Relaxed structures from a DFT study of cyclo[CH2CH2CH2CHCH] adsorbed on Ni-terminated δ-Ni2Si(100) (axes b < a < c)

They can include metastable forms and reference structures, such as a clean host or a free molecule. Learned potentials proposed many of the starting structures, and made any amorphous part.

A slab (C5H8Ni48Si24), relaxed in rev-vdW-DF2 with the first 32 atoms held:
85
Lattice="10.2355 0 0 -0.551 10.2207 0 0 0 22.5" pbc="T T F"
Ni 0.311 1.679 6
Ni 7.85 4.234 6
Ni 5.154 6.789 6
Ni 2.457 9.344 6
Ni 4.737 0.949 6.646
Ni 2.041 3.504 6.646
Ni 9.58 6.059 6.646
Ni 6.883 8.614 6.646
Si 9.008 0.055 6.872
Si 6.311 2.61 6.872
Si 3.615 5.165 6.872
Si 0.918 7.72 6.872
Si 2.542 1.332 7.232
Si -0.155 3.887 7.232
Si 7.384 6.443 7.232
Si 4.687 8.998 7.232
Ni 8.507 2.226 7.459
Ni 5.81 4.782 7.459
Ni 3.114 7.337 7.459
Ni 0.417 9.892 7.459
Ni 6.777 0.401 8.104
Ni 4.081 2.956 8.104
Ni 1.384 5.511 8.104
Ni 8.923 8.067 8.104
Ni 0.762 2.154 8.508
Ni 8.3 4.709 8.508
Ni 5.604 7.264 8.508
Ni 2.907 9.819 8.508
Ni 9.268 0.329 9.154
Ni 6.571 2.884 9.154
Ni 3.874 5.439 9.154
Ni 1.178 7.994 9.154
Si 4.998 1.218 9.3
Si 2.294 3.783 9.328
Si 9.836 6.335 9.347
Si 7.148 8.884 9.345
Si 8.736 2.463 9.785
Si 6.03 5.015 9.793
Si 3.339 7.575 9.789
Si 0.64 10.128 9.793
Ni 2.775 1.58 9.894
Ni 0.076 4.137 9.926
Ni 7.617 6.688 9.93
Ni 4.925 9.241 9.909
Ni 7.204 0.827 10.543
Ni 1.795 5.96 10.533
Ni 9.343 8.51 10.543
Ni 4.473 3.388 10.592
Ni 0.351 1.72 11.049
Ni 7.888 4.272 11.043
Ni 5.191 6.831 11.04
Ni 2.489 9.374 11.059
Ni 4.707 0.926 11.513
Ni 2.027 3.472 11.554
Ni 9.558 6.04 11.577
Ni 6.862 8.595 11.579
Si 6.247 2.549 12.132
Si 2.541 1.32 12.206
Ni 8.483 2.195 12.216
Ni 5.785 4.764 12.223
Si 3.545 5.076 12.221
Ni 3.088 7.296 12.228
Si 4.663 8.978 12.226
Ni 0.389 9.872 12.23
Si -0.167 3.868 12.254
Si 7.369 6.428 12.261
Si 0.85 7.653 12.29
Si 8.383 10.199 12.309
Ni 6.712 0.38 12.889
Ni 1.351 5.466 12.883
Ni 8.887 8.025 12.908
Ni 4.089 2.901 13.026
H 5.965 0.791 14.59
H 3.674 0.123 14.88
C 3.478 2.331 14.946
H 2.414 2.576 14.983
C 4.489 3.298 15.034
H 4.288 4.366 15.141
H 6.683 3.02 15.179
C 3.982 0.999 15.473
C 5.508 1.176 15.545
C 5.741 2.693 15.644
H 5.982 0.6 16.351
H 3.566 0.856 16.488
H 5.781 3.003 16.706

A slab (C5H8Ni48Si24), relaxed in rev-vdW-DF2 with the first 32 atoms held:
85
Lattice="10.2355 0 0 -0.551 10.2207 0 0 0 22.5" pbc="T T F"
Ni 0.311 1.679 6
Ni 7.85 4.234 6
Ni 5.154 6.789 6
Ni 2.457 9.344 6
Ni 4.737 0.949 6.646
Ni 2.041 3.504 6.646
Ni 9.58 6.059 6.646
Ni 6.883 8.614 6.646
Si 9.008 0.055 6.872
Si 6.311 2.61 6.872
Si 3.615 5.165 6.872
Si 0.918 7.72 6.872
Si 2.542 1.332 7.232
Si -0.155 3.887 7.232
Si 7.384 6.443 7.232
Si 4.687 8.998 7.232
Ni 8.507 2.226 7.459
Ni 5.81 4.782 7.459
Ni 3.114 7.337 7.459
Ni 0.417 9.892 7.459
Ni 6.777 0.401 8.104
Ni 4.081 2.956 8.104
Ni 1.384 5.511 8.104
Ni 8.923 8.067 8.104
Ni 0.762 2.154 8.508
Ni 8.3 4.709 8.508
Ni 5.604 7.264 8.508
Ni 2.907 9.819 8.508
Ni 9.268 0.329 9.154
Ni 6.571 2.884 9.154
Ni 3.874 5.439 9.154
Ni 1.178 7.994 9.154
Si 4.994 1.225 9.313
Si 2.296 3.782 9.343
Si 9.841 6.331 9.347
Si 7.148 8.884 9.329
Si 8.727 2.458 9.79
Si 6.035 5.02 9.786
Si 3.339 7.572 9.793
Si 0.643 10.13 9.789
Ni 2.773 1.583 9.911
Ni 0.076 4.133 9.929
Ni 7.619 6.687 9.927
Ni 4.923 9.242 9.898
Ni 4.484 3.406 10.543
Ni 1.802 5.955 10.541
Ni 9.349 8.501 10.532
Ni 7.184 0.819 10.598
Ni 0.356 1.721 11.037
Ni 7.89 4.278 11.042
Ni 5.196 6.824 11.052
Ni 2.488 9.381 11.051
Ni 4.711 0.916 11.529
Ni 2.021 3.488 11.576
Ni 9.562 6.038 11.578
Ni 6.859 8.598 11.557
Si 2.521 1.314 12.232
Ni 8.493 2.208 12.207
Si 6.246 2.527 12.161
Ni 5.786 4.745 12.221
Ni 3.093 7.308 12.223
Si 4.683 8.986 12.208
Ni 0.38 9.864 12.224
Si 8.376 10.206 12.227
Si -0.165 3.875 12.262
Si 3.549 5.092 12.303
Si 7.364 6.426 12.255
Si 0.855 7.65 12.294
Ni 4.049 2.903 12.896
Ni 1.349 5.475 12.908
Ni 8.883 8.03 12.884
Ni 6.724 0.362 13.034
H 3.355 10.09 14.518
H 4.553 2.167 14.769
C 6.524 1.161 14.968
H 7.294 1.933 15.029
H 4.845 8.3 15.145
C 6.24 10.014 15.052
H 7.249 9.606 15.154
C 5.107 1.441 15.423
C 4.433 0.056 15.467
C 5.045 9.274 15.619
H 3.139 10.194 16.272
H 5.138 1.919 16.419
H 5.253 9.071 16.688

A slab (C5H8Ni48Si24), relaxed in rev-vdW-DF2 with the first 32 atoms held:
85
Lattice="10.2355 0 0 -0.551 10.2207 0 0 0 22.5" pbc="T T F"
Ni 0.311 1.679 6
Ni 7.85 4.234 6
Ni 5.154 6.789 6
Ni 2.457 9.344 6
Ni 4.737 0.949 6.646
Ni 2.041 3.504 6.646
Ni 9.58 6.059 6.646
Ni 6.883 8.614 6.646
Si 9.008 0.055 6.872
Si 6.311 2.61 6.872
Si 3.615 5.165 6.872
Si 0.918 7.72 6.872
Si 2.542 1.332 7.232
Si -0.155 3.887 7.232
Si 7.384 6.443 7.232
Si 4.687 8.998 7.232
Ni 8.507 2.226 7.459
Ni 5.81 4.782 7.459
Ni 3.114 7.337 7.459
Ni 0.417 9.892 7.459
Ni 6.777 0.401 8.104
Ni 4.081 2.956 8.104
Ni 1.384 5.511 8.104
Ni 8.923 8.067 8.104
Ni 0.762 2.154 8.508
Ni 8.3 4.709 8.508
Ni 5.604 7.264 8.508
Ni 2.907 9.819 8.508
Ni 9.268 0.329 9.154
Ni 6.571 2.884 9.154
Ni 3.874 5.439 9.154
Ni 1.178 7.994 9.154
Si 4.994 1.224 9.343
Si 2.302 3.776 9.343
Si 9.843 6.329 9.324
Si 7.138 8.891 9.323
Si 8.734 2.467 9.784
Si 6.036 5.02 9.793
Si 3.34 7.577 9.786
Si 0.636 10.123 9.792
Ni 2.774 1.577 9.923
Ni 0.081 4.132 9.924
Ni 7.619 6.69 9.907
Ni 4.918 9.246 9.924
Ni 7.185 0.852 10.53
Ni 4.502 3.4 10.539
Ni 1.812 5.944 10.53
Ni 9.328 8.492 10.601
Ni 0.353 1.722 11.039
Ni 2.495 9.388 11.042
Ni 7.891 4.267 11.051
Ni 5.182 6.83 11.052
Ni 9.551 6.037 11.549
Ni 6.86 8.582 11.547
Ni 4.718 0.93 11.575
Ni 2.024 3.483 11.575
Ni 8.484 2.188 12.219
Ni 5.787 4.755 12.224
Si 7.373 6.43 12.219
Ni 3.074 7.312 12.221
Si 0.835 7.652 12.19
Ni 0.404 9.883 12.229
Si 8.39 10.192 12.168
Si 2.537 1.327 12.252
Si 6.247 2.541 12.288
Si -0.173 3.868 12.253
Si 3.551 5.097 12.286
Si 4.668 8.977 12.254
Ni 6.746 0.355 12.877
Ni 4.048 2.922 12.906
Ni 1.343 5.476 12.877
Ni 8.881 8.031 13.032
H 0.381 10.069 14.548
H 9.237 6.434 15.024
C 9.362 7.519 15.016
H 7.247 8.123 15.023
C 8.298 8.422 15.014
H 8.873 0.415 15.101
H 1.307 7.898 15.118
C 0.042 9.676 15.533
C 0.36 8.173 15.609
C 8.743 9.747 15.601
H 1.096 0.051 16.307
H 0.439 7.847 16.665
H 8.402 9.782 16.655

A slab (C5H8Ni48Si24), relaxed in rev-vdW-DF2 with the first 32 atoms held:
85
Lattice="10.2355 0 0 -0.551 10.2207 0 0 0 22.5" pbc="T T F"
Ni 0.311 1.679 6
Ni 7.85 4.234 6
Ni 5.154 6.789 6
Ni 2.457 9.344 6
Ni 4.737 0.949 6.646
Ni 2.041 3.504 6.646
Ni 9.58 6.059 6.646
Ni 6.883 8.614 6.646
Si 9.008 0.055 6.872
Si 6.311 2.61 6.872
Si 3.615 5.165 6.872
Si 0.918 7.72 6.872
Si 2.542 1.332 7.232
Si -0.155 3.887 7.232
Si 7.384 6.443 7.232
Si 4.687 8.998 7.232
Ni 8.507 2.226 7.459
Ni 5.81 4.782 7.459
Ni 3.114 7.337 7.459
Ni 0.417 9.892 7.459
Ni 6.777 0.401 8.104
Ni 4.081 2.956 8.104
Ni 1.384 5.511 8.104
Ni 8.923 8.067 8.104
Ni 0.762 2.154 8.508
Ni 8.3 4.709 8.508
Ni 5.604 7.264 8.508
Ni 2.907 9.819 8.508
Ni 9.268 0.329 9.154
Ni 6.571 2.884 9.154
Ni 3.874 5.439 9.154
Ni 1.178 7.994 9.154
Si 4.991 1.223 9.32
Si 7.143 8.882 9.33
Si 2.295 3.784 9.364
Si 9.844 6.328 9.361
Si 8.759 2.491 9.707
Si 6.047 5.024 9.791
Si 3.345 7.582 9.79
Si 0.648 10.14 9.787
Ni 2.771 1.581 9.934
Ni 7.619 6.683 9.94
Ni 4.935 9.261 9.916
Ni 0.082 4.138 9.954
Ni 4.468 3.419 10.522
Ni 1.807 5.956 10.538
Ni 9.364 8.48 10.523
Ni 7.272 0.928 10.601
Ni 5.191 6.843 11.038
Ni 2.512 9.391 11.042
Ni 0.224 1.716 11.076
Ni 7.892 4.134 11.085
Ni 4.743 0.924 11.548
Ni 1.998 3.444 11.598
Ni 9.521 6.014 11.593
Ni 6.842 8.607 11.562
Si 8.956 0.002 12.052
Si 6.28 2.559 12.088
Ni 5.77 4.765 12.189
Ni 3.084 7.309 12.219
Ni 0.405 9.858 12.19
Si 2.547 1.296 12.265
Si -0.201 3.848 12.286
Si 3.527 5.081 12.289
Si 7.347 6.431 12.276
Si 0.837 7.632 12.283
Si 4.678 9 12.261
Ni 8.515 2.183 12.729
Ni 4.079 2.9 12.87
Ni 1.331 5.46 12.886
Ni 8.865 8.056 12.867
Ni 6.771 0.396 12.978
H 0.516 1.078 14.619
C 7.891 1.318 14.597
H 6.777 1.145 14.71
C 8.371 2.659 14.714
H 7.697 3.521 14.71
H 8.451 9.636 14.884
H 0.146 3.409 15.235
C 8.835 0.396 15.366
C 10.122 1.223 15.514
C 9.627 2.678 15.564
H 8.377 0.193 16.352
H 0.482 0.935 16.39
H 9.337 2.957 16.596

A slab (C5H8Ni48Si24), relaxed in rev-vdW-DF2 with the first 32 atoms held:
85
Lattice="10.2355 0 0 -0.551 10.2207 0 0 0 22.5" pbc="T T F"
Ni 0.311 1.679 6
Ni 7.85 4.234 6
Ni 5.154 6.789 6
Ni 2.457 9.344 6
Ni 4.737 0.949 6.646
Ni 2.041 3.504 6.646
Ni 9.58 6.059 6.646
Ni 6.883 8.614 6.646
Si 9.008 0.055 6.872
Si 6.311 2.61 6.872
Si 3.615 5.165 6.872
Si 0.918 7.72 6.872
Si 2.542 1.332 7.232
Si -0.155 3.887 7.232
Si 7.384 6.443 7.232
Si 4.687 8.998 7.232
Ni 8.507 2.226 7.459
Ni 5.81 4.782 7.459
Ni 3.114 7.337 7.459
Ni 0.417 9.892 7.459
Ni 6.777 0.401 8.104
Ni 4.081 2.956 8.104
Ni 1.384 5.511 8.104
Ni 8.923 8.067 8.104
Ni 0.762 2.154 8.508
Ni 8.3 4.709 8.508
Ni 5.604 7.264 8.508
Ni 2.907 9.819 8.508
Ni 9.268 0.329 9.154
Ni 6.571 2.884 9.154
Ni 3.874 5.439 9.154
Ni 1.178 7.994 9.154
Si 9.843 6.327 9.323
Si 7.136 8.891 9.33
Si 4.992 1.227 9.359
Si 2.306 3.773 9.364
Si 0.666 10.157 9.709
Si 8.741 2.472 9.789
Si 6.046 5.027 9.789
Si 3.343 7.584 9.788
Ni 2.78 1.581 9.948
Ni 0.082 4.127 9.935
Ni 7.64 6.71 9.912
Ni 4.914 9.244 9.939
Ni 7.166 0.865 10.519
Ni 4.502 3.403 10.536
Ni 1.824 5.925 10.524
Ni 9.425 8.601 10.637
Ni 7.896 4.295 11.044
Ni 5.209 6.826 11.037
Ni 0.349 1.601 11.069
Ni 2.363 9.38 11.078
Ni 4.701 0.889 11.59
Ni 1.986 3.451 11.596
Ni 9.559 6.056 11.551
Ni 6.876 8.581 11.561
Si 8.958 0.008 12.068
Si 0.868 7.682 12.089
Ni 8.47 2.215 12.193
Ni 5.786 4.746 12.222
Si 7.376 6.431 12.241
Ni 3.104 7.298 12.182
Si 2.512 1.277 12.274
Si 6.226 2.521 12.289
Si -0.184 3.878 12.273
Si 3.541 5.072 12.279
Si 4.68 8.963 12.276
Ni 0.391 9.87 12.715
Ni 6.771 0.344 12.867
Ni 4.032 2.9 12.883
Ni 1.338 5.498 12.869
Ni 8.884 8.032 12.989
C -0.486 9.624 14.633
H 9.409 0.029 14.73
H 9.232 7.404 14.714
C 0.81 10.202 14.698
H 1.348 7.173 14.77
H 2.718 9.102 14.784
H 1.479 1.055 14.862
C 9.749 8.248 15.278
C 1.783 9.241 15.354
C 1.002 7.912 15.517
H 9.163 8.303 16.212
H 2.074 9.655 16.336
H 1.16 7.456 16.504
